Relaxed crystal structures

Ti3Sn (P63/mmc), relaxed in r2SCAN:
{"group": "P6_3/mmc", "cell": {"a": 5.889, "c": 4.749}, "sites": [["Ti", "6h", 0.8353, 0.6706, 0.25], ["Sn", "2c", "1/3", "2/3", 0.25]]}

Ti3Sn (Cmcm), no spin, relaxed in r2SCAN:
{"group": "Cmcm", "cell": {"a": 6.227, "b": 9.694, "c": 4.74}, "sites": [["Sn", "4c", 0, 0.3267, 0.25], ["Ti", "4c", 0, 0.8706, 0.25], ["Ti", "8g", 0.2714, 0.0904, 0.25]]}

TiSnSb (Fddd), relaxed in r2SCAN:
{"group": "Fddd", "origin": 2, "cell": {"a": 5.704, "b": 9.952, "c": 18.535}, "sites": [["Ti", "16g", 0.125, 0.125, 0.499], ["Sn", "16g", 0.125, 0.125, 0.0405], ["Sb", "16f", 0.125, 0.4527, 0.125]]}

Ti2Nb2Sn (R-3m), relaxed in r2SCAN:
{"group": "R-3m", "cell": {"a": 4.646, "c": 14.592}, "sites": [["Sn", "3a", 0, 0, 0], ["Nb", "6c", 0, 0, 0.2031], ["Ti", "6c", 0, 0, 0.406]]}

Ti3Sn (Fm-3m), relaxed in r2SCAN:
{"group": "Fm-3m", "cell": {"a": 6.597}, "sites": [["Sn", "4a", 0, 0, 0], ["Ti", "4b", 0.5, 0.5, 0.5], ["Ti", "8c", 0.25, 0.25, 0.25]]}

ZrTi2Sn (P42/mmc), relaxed in r2SCAN:
{"group": "P4_2/mmc", "cell": {"a": 5.405, "c": 5.403}, "sites": [["Sn", "2c", 0, 0.5, 0], ["Zr", "2e", 0, 0, 0.25], ["Ti", "4k", 0.2547, 0.5, 0.5]]}

ZrTi2Sn (P42/mmc), no spin, relaxed in r2SCAN:
{"group": "P4_2/mmc", "cell": {"a": 5.393, "c": 5.347}, "sites": [["Sn", "2c", 0, 0.5, 0], ["Zr", "2e", 0, 0, 0.25], ["Ti", "4k", 0.255, 0.5, 0.5]]}

Ti2SnSb (P-6m2), relaxed in r2SCAN:
{"group": "P-6m2", "cell": {"a": 4.039, "c": 6.291}, "sites": [["Ti", "2g", 0, 0, 0.2504], ["Sb", "1c", "1/3", "2/3", 0], ["Sn", "1f", "2/3", "1/3", 0.5]]}
